Relaxed point defects in GaInN2 (P-4m2)

Each is one defect in a periodic cell, named by the atoms that it adds and removes. Nearby atoms may have rearranged, and its site needn't be the most stable one. Unless it was free, the lattice is the bulk crystal's, which may come from another functional.

Ga in place of one N atom (Ga17In16N31, charge -2), loosely relaxed in r2SCAN:
64
Lattice="0 0 -9.586 6.6787 6.6787 -4.793 6.6787 -6.6787 -4.793" pbc="T T T"
In 11.704 -1.622 -16.777
In 11.59 1.67 -16.537
N 8.399 -3.231 -15.587
N 8.324 0.033 -15.459
N 8.328 3.306 -15.46
N 11.619 -0.07 -15.295
Ga 9.97 -3.339 -14.428
Ga 9.935 -0.02 -14.33
Ga 13.335 -0.02 -14.331
Ga 9.937 3.366 -14.33
Ga 6.6 -5.01 -13.476
N 9.926 -1.715 -13.337
N 6.667 -1.502 -13.345
N 6.658 1.67 -13.318
N 9.979 1.673 -13.307
N 6.666 4.839 -13.347
In 5.027 -1.718 -11.982
In 8.298 -1.703 -11.971
In 4.995 1.669 -11.98
In 8.319 1.67 -11.974
In 11.681 1.67 -11.975
In 8.296 5.042 -11.972
N 1.712 -0.107 -10.793
N 11.632 -0.094 -10.773
N 4.99 -0.009 -10.661
N 8.337 -0.003 -10.651
N 4.994 3.348 -10.662
N 8.34 3.342 -10.651
N 4.942 -3.27 -10.501
N 8.363 -3.287 -10.532
Ga 3.284 0.002 -9.636
Ga 6.657 0.012 -9.621
Ga 10.043 0.011 -9.629
Ga 6.661 3.326 -9.622
Ga 6.659 -3.32 -9.537
N 10.074 -1.627 -8.564
N 3.288 1.67 -8.574
N 6.652 1.669 -8.567
N 10.017 1.671 -8.555
N 6.662 -5.01 -8.524
N 3.247 -1.62 -8.542
N 6.662 -1.621 -8.54
N 6.663 4.959 -8.541
In 4.949 -1.594 -7.275
In 8.381 -1.577 -7.289
In 4.967 1.669 -7.256
In 8.333 1.669 -7.251
In 4.949 4.931 -7.277
In 8.38 4.918 -7.288
In 8.324 -5.009 -7.181
In 1.699 1.671 -7.012
N 4.96 -3.246 -5.975
N 4.987 0.034 -5.879
N 4.989 3.304 -5.879
N 1.682 -0.054 -5.741
Ga 6.698 -3.051 -4.954
Ga 6.687 6.39 -4.955
Ga 3.367 -3.346 -4.835
Ga 3.368 -0.019 -4.76
Ga 6.652 0.081 -4.831
Ga 6.657 3.257 -4.834
Ga 3.372 3.354 -4.76
N 3.395 -1.712 -3.766
N 3.336 1.668 -3.732

Ga in place of one N atom (Ga17In16N31, charge +3, atomic moments summing to 0.7 μB), loosely relaxed in r2SCAN:
64
Lattice="0 0 -9.586 6.6787 6.6787 -4.793 6.6787 -6.6787 -4.793" pbc="T T T"
N 8.372 0.006 -15.451
N 8.401 -3.318 -15.449
N 8.367 3.339 -15.447
N 11.708 -0.085 -15.335
Ga 9.988 -0.034 -14.359
N 9.969 1.671 -13.36
N 10.005 -1.673 -13.298
N 6.702 -1.561 -13.285
N 6.69 1.671 -13.295
N 6.7 4.902 -13.28
In 5.023 1.671 -11.952
In 8.349 1.672 -11.959
In 8.258 -5.008 -11.925
In 8.372 -1.667 -11.938
In 5.028 -1.634 -11.943
In 5.023 4.979 -11.942
In 5.15 -5.009 -11.631
N 1.719 -0.016 -10.655
N 8.382 -3.317 -10.609
N 5.016 0.018 -10.597
N 8.344 0.013 -10.615
N 11.718 0.065 -10.626
N 5.019 3.326 -10.598
N 8.346 3.331 -10.613
N 5.028 -3.252 -10.546
Ga 3.309 -3.304 -9.568
Ga 6.743 -3.289 -9.553
Ga 9.948 -0.095 -9.576
Ga 6.677 0.02 -9.558
Ga 6.678 3.328 -9.557
Ga 3.361 0.015 -9.547
Ga 3.365 3.33 -9.55
N 6.745 -5.007 -8.567
N 10.237 1.672 -8.556
N 3.326 -1.663 -8.509
N 6.704 -1.651 -8.499
N 10.067 -1.691 -8.521
N 3.257 1.674 -8.489
N 6.717 1.674 -8.498
N 6.705 4.998 -8.497
In 5.018 -5.007 -7.419
In 5.01 -1.613 -7.23
In 8.396 -1.634 -7.223
In 4.995 1.674 -7.195
In 8.404 1.674 -7.195
In 5.011 4.96 -7.228
In 1.696 -1.669 -7.144
N 5.035 -3.397 -5.841
N 1.711 -0.02 -5.815
N 5.037 -0.001 -5.849
N 5.031 3.347 -5.846
Ga 6.804 -2.944 -4.947
Ga 6.805 6.282 -4.943
Ga 3.273 -3.238 -4.783
Ga 0.071 -0.045 -4.762
Ga 3.383 0.032 -4.782
Ga 6.699 0.082 -4.811
Ga 3.375 3.312 -4.782
Ga 6.693 3.261 -4.807
Ga 5.382 -5.003 -4.653
N 3.391 -1.642 -3.726
N 3.366 1.672 -3.711
In 1.719 -1.701 -2.428
In 1.691 1.672 -2.396

Ga in place of one N atom (Ga17In16N31, charge +1, atomic moments summing to 0.7 μB), loosely relaxed in r2SCAN:
64
Lattice="0 0 -9.586 6.6787 6.6787 -4.793 6.6787 -6.6787 -4.793" pbc="T T T"
N 8.387 -3.308 -15.484
N 8.346 0.01 -15.457
N 8.342 3.326 -15.46
N 11.672 -0.068 -15.328
Ga 9.968 -0.03 -14.374
Ga 9.954 3.377 -14.362
N 9.931 1.669 -13.369
N 9.972 -1.683 -13.318
N 6.678 -1.583 -13.311
N 6.666 1.672 -13.311
N 6.679 4.931 -13.318
In 11.66 1.663 -12.223
In 5.003 1.671 -11.964
In 8.322 1.67 -11.969
In 5.015 5.008 -11.952
In 8.16 -5.021 -11.933
In 5.008 -1.666 -11.944
In 8.344 -1.685 -11.95
In 5.264 -4.974 -11.653
N 1.736 -0.046 -10.718
N 11.641 0.018 -10.694
N 8.376 -3.315 -10.596
N 5 0.016 -10.612
N 8.312 0.006 -10.631
N 4.995 3.33 -10.614
N 8.318 3.33 -10.626
N 4.984 -3.238 -10.5
Ga 6.721 -3.284 -9.554
Ga 9.937 -0.097 -9.604
Ga 3.332 0.016 -9.567
Ga 6.656 0.02 -9.567
Ga 3.331 3.324 -9.564
Ga 6.654 3.32 -9.569
Ga 6.721 6.627 -9.56
N 6.72 -5.009 -8.569
N 10.249 1.656 -8.591
N 10.054 -1.689 -8.527
N 3.287 -1.648 -8.517
N 6.684 -1.639 -8.501
N 3.21 1.671 -8.497
N 6.699 1.671 -8.502
N 6.68 4.982 -8.508
In 1.659 -1.654 -7.155
In 4.976 -1.617 -7.244
In 8.379 -1.622 -7.236
In 4.957 1.668 -7.212
In 8.428 1.667 -7.223
In 4.98 4.951 -7.241
In 8.383 4.955 -7.247
N 4.973 -3.374 -5.903
N 5.013 0 -5.86
N 5.009 3.334 -5.859
N 1.701 -0.033 -5.795
Ga 6.771 -2.999 -4.966
Ga 6.802 6.375 -4.958
Ga 3.268 -3.263 -4.809
Ga 3.365 0.015 -4.786
Ga 6.673 0.071 -4.825
Ga 3.36 3.313 -4.788
Ga 6.67 3.276 -4.824
Ga 5.426 -5.015 -4.697
N 3.384 -1.667 -3.742
N 3.352 1.667 -3.724
In 1.673 1.665 -2.41

Ga in place of one N atom (Ga17In16N31, charge -1, atomic moments summing to 0.7 μB), loosely relaxed in r2SCAN:
64
Lattice="0 0 -9.586 6.6787 6.6787 -4.793 6.6787 -6.6787 -4.793" pbc="T T T"
In 11.7 -1.647 -16.771
In 11.616 1.674 -16.514
N 8.375 -3.242 -15.573
N 8.331 0.033 -15.467
N 8.332 3.306 -15.468
N 11.635 -0.076 -15.315
Ga 9.955 -3.339 -14.421
Ga 9.943 -0.02 -14.341
Ga 9.942 3.365 -14.34
Ga 6.614 -5.009 -13.516
N 9.925 -1.709 -13.342
N 6.663 -1.493 -13.341
N 6.66 1.671 -13.317
N 9.987 1.672 -13.317
N 6.663 4.834 -13.342
In 5.022 -1.689 -11.976
In 8.301 -1.69 -11.971
In 4.994 1.67 -11.983
In 8.326 1.67 -11.98
In 11.684 1.67 -11.978
In 8.3 5.028 -11.97
N 1.701 -0.1 -10.787
N 11.632 -0.098 -10.778
N 4.984 0.007 -10.645
N 8.343 0.005 -10.642
N 4.983 3.335 -10.646
N 8.342 3.333 -10.641
N 4.955 -3.259 -10.519
N 8.363 -3.276 -10.536
Ga 3.274 0.002 -9.631
Ga 6.661 0.015 -9.616
Ga 10.052 -0.001 -9.629
Ga 6.66 3.322 -9.616
Ga 6.663 -3.314 -9.537
Ga 6.664 6.65 -9.537
N 10.071 -1.634 -8.555
N 3.247 1.671 -8.553
N 6.657 1.669 -8.555
N 6.659 -5.01 -8.536
N 3.244 -1.625 -8.549
N 6.662 -1.622 -8.541
N 10.073 1.669 -8.549
N 6.661 4.958 -8.54
In 4.946 -1.588 -7.285
In 8.376 -1.587 -7.283
In 4.96 1.669 -7.254
In 8.352 1.669 -7.255
In 4.946 4.928 -7.282
In 8.377 4.924 -7.286
In 8.317 -5.009 -7.189
In 1.674 1.666 -6.975
N 4.95 -3.24 -5.988
N 4.99 0.033 -5.882
N 4.99 3.305 -5.882
N 1.684 -0.068 -5.74
Ga 6.666 -3.024 -4.961
Ga 6.676 6.367 -4.962
Ga 3.372 -3.34 -4.836
Ga 3.373 -0.021 -4.763
Ga 6.658 0.089 -4.837
Ga 6.66 3.253 -4.838
Ga 3.373 3.353 -4.763
N 3.395 -1.71 -3.761
N 3.332 1.667 -3.734

In in place of one N atom (Ga16In17N31, charge +2), loosely relaxed in r2SCAN:
64
Lattice="0 0 -9.586 6.6787 6.6787 -4.793 6.6787 -6.6787 -4.793" pbc="T T T"
In 11.35 1.671 -16.224
N 8.412 -3.296 -15.509
N 8.33 -0.007 -15.453
N 8.328 3.345 -15.454
N 11.656 -0.131 -15.322
Ga 9.924 -0.075 -14.321
Ga 9.924 3.409 -14.322
N 9.974 1.667 -13.365
N 9.977 -1.708 -13.291
N 6.698 -1.508 -13.276
N 6.667 1.666 -13.292
N 6.695 4.844 -13.278
In 11.676 1.672 -12.132
In 8.232 -5.012 -12
In 5.006 -1.629 -11.973
In 4.986 1.67 -11.971
In 8.338 1.67 -11.97
In 5.003 4.968 -11.975
In 8.354 -1.669 -11.922
N 1.73 -0.043 -10.718
N 8.333 -3.355 -10.644
N 5.004 0.015 -10.625
N 8.358 0.019 -10.618
N 11.761 0.03 -10.623
N 5.007 3.325 -10.625
N 8.361 3.322 -10.617
N 4.979 -3.208 -10.526
Ga 6.707 -3.304 -9.567
Ga 9.99 -0.061 -9.601
Ga 3.348 0.011 -9.584
Ga 6.666 0.023 -9.593
Ga 3.352 3.324 -9.582
Ga 6.668 3.326 -9.593
Ga 6.704 6.649 -9.568
N 6.687 -5.007 -8.574
N 10.068 -1.692 -8.576
N 3.297 -1.635 -8.5
N 6.693 -1.645 -8.539
N 3.239 1.667 -8.54
N 6.668 1.674 -8.533
N 10.178 1.669 -8.542
N 6.692 4.991 -8.538
In 5.007 -1.609 -7.254
In 8.401 -1.604 -7.295
In 8.403 4.944 -7.296
In 5.006 4.95 -7.253
In 8.336 -5.008 -7.227
In 4.951 1.669 -7.235
In 8.312 1.67 -7.213
In 1.673 -1.669 -7.13
N 5.001 0.013 -5.873
N 5 3.327 -5.874
N 5.085 -3.365 -5.834
N 1.653 0.014 -5.848
Ga 6.833 -2.735 -5.077
Ga 6.831 6.066 -5.083
Ga 3.317 -3.279 -4.807
Ga 3.342 0.039 -4.819
Ga 6.652 0.108 -4.822
Ga 6.649 3.224 -4.823
Ga 3.343 3.302 -4.821
In 5.728 -5.009 -4.382
N 3.392 -1.648 -3.782
N 3.337 1.671 -3.74

In in place of one N atom (Ga16In17N31, charge +4), loosely relaxed in r2SCAN:
64
Lattice="0 0 -9.586 6.6787 6.6787 -4.793 6.6787 -6.6787 -4.793" pbc="T T T"
In 11.367 1.669 -16.215
N 8.408 -3.297 -15.502
N 8.337 -0.002 -15.464
N 8.336 3.339 -15.463
N 11.652 -0.133 -15.332
Ga 9.924 -0.075 -14.321
Ga 9.923 3.406 -14.321
N 9.967 1.666 -13.358
N 9.975 -1.7 -13.286
N 6.694 -1.508 -13.282
N 6.663 1.669 -13.296
N 6.693 4.848 -13.284
In 11.677 1.671 -12.139
In 8.29 -5.008 -11.985
In 5.001 -1.625 -11.981
In 4.983 1.669 -11.974
In 8.323 1.669 -11.968
In 4.999 4.963 -11.982
In 8.346 -1.658 -11.925
In 8.347 4.999 -11.926
N 8.321 -3.349 -10.655
N 1.725 -0.042 -10.711
N 5.004 0.012 -10.629
N 8.359 0.02 -10.617
N 11.771 0.045 -10.611
N 5.008 3.326 -10.629
N 8.362 3.32 -10.618
N 4.974 -3.208 -10.538
Ga 6.702 -3.305 -9.567
Ga 9.987 -0.065 -9.596
Ga 3.353 0 -9.585
Ga 6.665 0.018 -9.594
Ga 3.359 3.335 -9.584
Ga 6.668 3.328 -9.594
Ga 6.699 6.647 -9.569
N 6.685 -5.008 -8.577
N 10.064 -1.695 -8.58
N 3.246 1.667 -8.553
N 6.689 -1.653 -8.533
N 3.296 -1.644 -8.495
N 6.667 1.672 -8.542
N 10.179 1.67 -8.528
N 6.689 4.997 -8.533
In 5.005 -1.607 -7.253
In 8.404 -1.612 -7.293
In 5.005 4.949 -7.253
In 8.403 4.95 -7.293
In 8.337 -5.009 -7.225
In 4.959 1.669 -7.236
In 8.3 1.669 -7.216
N 1.641 0.011 -5.862
N 5.003 0.008 -5.876
N 5.004 3.332 -5.878
N 5.095 -3.381 -5.818
Ga 6.843 -2.748 -5.057
Ga 6.839 6.092 -5.057
Ga 3.311 -3.274 -4.802
Ga 3.339 0.039 -4.823
Ga 6.656 0.113 -4.824
Ga 6.654 3.224 -4.824
Ga 3.341 3.301 -4.824
In 5.715 -5.008 -4.372
N 3.385 -1.644 -3.786
N 3.331 1.67 -3.745

In in place of one N atom (Ga16In17N31, charge -2), loosely relaxed in r2SCAN:
64
Lattice="0 0 -9.586 6.6787 6.6787 -4.793 6.6787 -6.6787 -4.793" pbc="T T T"
In 11.72 -1.613 -16.779
In 11.526 1.668 -16.335
N 8.411 -3.219 -15.611
N 8.327 0.042 -15.468
N 8.33 3.299 -15.468
N 11.601 -0.125 -15.225
Ga 9.966 -3.343 -14.436
Ga 9.901 -0.049 -14.296
Ga 9.906 3.392 -14.299
In 6.439 -5.009 -13.484
N 6.677 -1.457 -13.355
N 6.677 4.795 -13.354
N 9.901 -1.743 -13.327
N 6.657 1.669 -13.312
N 9.972 1.671 -13.312
In 5.043 -1.723 -11.986
In 8.285 -1.699 -11.958
In 4.991 1.67 -11.977
In 8.321 1.67 -11.967
In 11.677 1.67 -11.988
In 8.286 5.039 -11.96
N 1.73 -0.118 -10.817
N 11.635 -0.111 -10.808
N 4.995 -0.011 -10.661
N 4.995 3.352 -10.662
N 8.348 -0.001 -10.644
N 8.348 3.341 -10.644
N 8.363 -3.285 -10.524
N 4.926 -3.214 -10.435
Ga 3.286 0.007 -9.644
Ga 6.665 0.02 -9.627
Ga 10.067 0.002 -9.641
Ga 6.666 3.321 -9.628
Ga 6.668 -3.305 -9.518
Ga 6.668 6.641 -9.519
N 10.099 -1.628 -8.573
N 3.248 1.671 -8.576
N 6.661 1.671 -8.566
N 10.091 1.668 -8.563
N 6.663 -5.01 -8.53
N 3.224 -1.594 -8.536
N 6.677 -1.605 -8.538
N 6.678 4.943 -8.538
In 4.944 -1.572 -7.3
In 8.407 -1.555 -7.307
In 4.959 1.669 -7.275
In 8.368 1.67 -7.278
In 4.945 4.911 -7.301
In 8.406 4.897 -7.306
In 8.322 -5.008 -7.189
In 1.698 1.672 -6.994
N 4.957 -3.229 -6.014
N 4.987 0.043 -5.889
N 4.989 3.296 -5.889
N 1.683 -0.054 -5.733
Ga 6.721 -2.959 -5.003
Ga 6.721 6.297 -5.001
Ga 3.387 -3.344 -4.847
Ga 3.377 -0.019 -4.762
Ga 6.652 0.109 -4.842
Ga 6.654 3.229 -4.843
Ga 3.38 3.352 -4.762
N 3.42 -1.715 -3.777
N 3.336 1.667 -3.734

In in place of one N atom (Ga16In17N31, charge +3, atomic moments summing to 0.7 μB), loosely relaxed in r2SCAN:
64
Lattice="0 0 -9.586 6.6787 6.6787 -4.793 6.6787 -6.6787 -4.793" pbc="T T T"
In 11.366 1.67 -16.222
N 8.409 -3.297 -15.506
N 8.334 -0.004 -15.459
N 8.332 3.342 -15.459
N 11.655 -0.132 -15.327
Ga 9.925 -0.074 -14.322
Ga 9.924 3.407 -14.322
N 9.969 1.667 -13.362
N 9.976 -1.704 -13.29
N 6.696 -1.509 -13.279
N 6.665 1.668 -13.294
N 6.694 4.846 -13.28
In 11.676 1.672 -12.136
In 8.254 -5.01 -11.993
In 5.003 -1.628 -11.977
In 4.985 1.669 -11.972
In 8.33 1.67 -11.97
In 5.001 4.966 -11.977
In 8.351 -1.665 -11.923
In 8.351 5.005 -11.924
N 1.725 -0.042 -10.714
N 8.328 -3.352 -10.648
N 5.004 0.014 -10.627
N 8.358 0.02 -10.619
N 11.765 0.036 -10.619
N 5.007 3.326 -10.627
N 8.361 3.322 -10.618
N 4.977 -3.208 -10.532
Ga 6.706 -3.305 -9.566
Ga 9.988 -0.063 -9.599
Ga 3.35 0.006 -9.585
Ga 6.665 0.021 -9.593
Ga 3.354 3.328 -9.583
Ga 6.668 3.326 -9.594
Ga 6.703 6.648 -9.568
N 6.686 -5.007 -8.576
N 10.066 -1.693 -8.577
N 3.296 -1.64 -8.499
N 6.691 -1.648 -8.536
N 3.242 1.667 -8.545
N 6.667 1.673 -8.537
N 10.178 1.669 -8.535
N 6.69 4.994 -8.535
In 5.004 -1.608 -7.255
In 8.403 -1.607 -7.293
In 5.004 4.949 -7.254
In 8.403 4.947 -7.294
In 8.336 -5.009 -7.227
In 4.954 1.67 -7.236
In 8.307 1.669 -7.215
N 1.649 0.012 -5.853
N 5.003 0.01 -5.875
N 5.003 3.33 -5.877
N 5.089 -3.371 -5.828
Ga 6.838 -2.744 -5.066
Ga 6.833 6.083 -5.066
Ga 3.314 -3.276 -4.806
Ga 3.342 0.039 -4.82
Ga 6.654 0.112 -4.823
Ga 6.652 3.224 -4.823
Ga 3.343 3.301 -4.822
In 5.722 -5.008 -4.378
N 3.389 -1.647 -3.783
N 3.335 1.671 -3.741

In in place of one N atom (Ga16In17N31, charge -1, atomic moments summing to 0.7 μB), loosely relaxed in r2SCAN:
64
Lattice="0 0 -9.586 6.6787 6.6787 -4.793 6.6787 -6.6787 -4.793" pbc="T T T"
In 11.526 1.676 -16.264
N 8.384 -3.234 -15.586
N 8.337 0.038 -15.476
N 8.336 3.302 -15.476
N 11.62 -0.139 -15.246
Ga 9.959 -3.345 -14.428
Ga 9.91 -0.054 -14.307
Ga 9.91 3.4 -14.309
In 6.346 -5.011 -13.504
N 9.907 -1.737 -13.331
N 6.68 -1.448 -13.348
N 6.661 1.671 -13.315
N 9.979 1.673 -13.329
N 6.679 4.789 -13.345
In 5.039 -1.691 -11.986
In 8.296 -1.69 -11.958
In 4.995 1.669 -11.983
In 8.327 1.67 -11.978
In 11.678 1.669 -11.998
In 5.037 5.033 -11.987
In 8.295 5.026 -11.957
In 8.334 -5.015 -11.789
N 1.715 -0.108 -10.802
N 11.635 -0.118 -10.816
N 4.993 0.007 -10.646
N 8.356 0.009 -10.639
N 4.991 3.335 -10.648
N 8.354 3.328 -10.637
N 8.365 -3.285 -10.541
N 4.942 -3.193 -10.448
Ga 3.279 0.011 -9.638
Ga 6.672 0.023 -9.62
Ga 10.072 -0.018 -9.645
Ga 6.668 3.319 -9.621
Ga 6.684 -3.299 -9.521
Ga 6.681 6.637 -9.521
N 10.087 -1.64 -8.564
N 3.228 1.672 -8.557
N 6.672 1.671 -8.556
N 10.161 1.666 -8.556
N 6.662 -5.01 -8.542
N 3.225 -1.595 -8.538
N 6.681 -1.606 -8.539
N 6.677 4.945 -8.538
In 4.946 -1.567 -7.311
In 8.399 -1.576 -7.295
In 4.958 1.67 -7.269
In 8.381 1.669 -7.278
In 4.946 4.907 -7.305
In 8.399 4.912 -7.3
In 8.318 -5.009 -7.193
N 4.951 -3.221 -6.028
N 4.994 0.042 -5.891
N 4.993 3.296 -5.89
N 1.686 -0.061 -5.744
Ga 6.693 -2.933 -5.004
Ga 6.711 6.276 -5.003
Ga 3.391 -3.327 -4.85
Ga 3.38 -0.014 -4.771
Ga 6.661 0.115 -4.849
Ga 6.658 3.229 -4.848
Ga 3.379 3.346 -4.77
N 3.412 -1.706 -3.771
N 3.335 1.667 -3.735
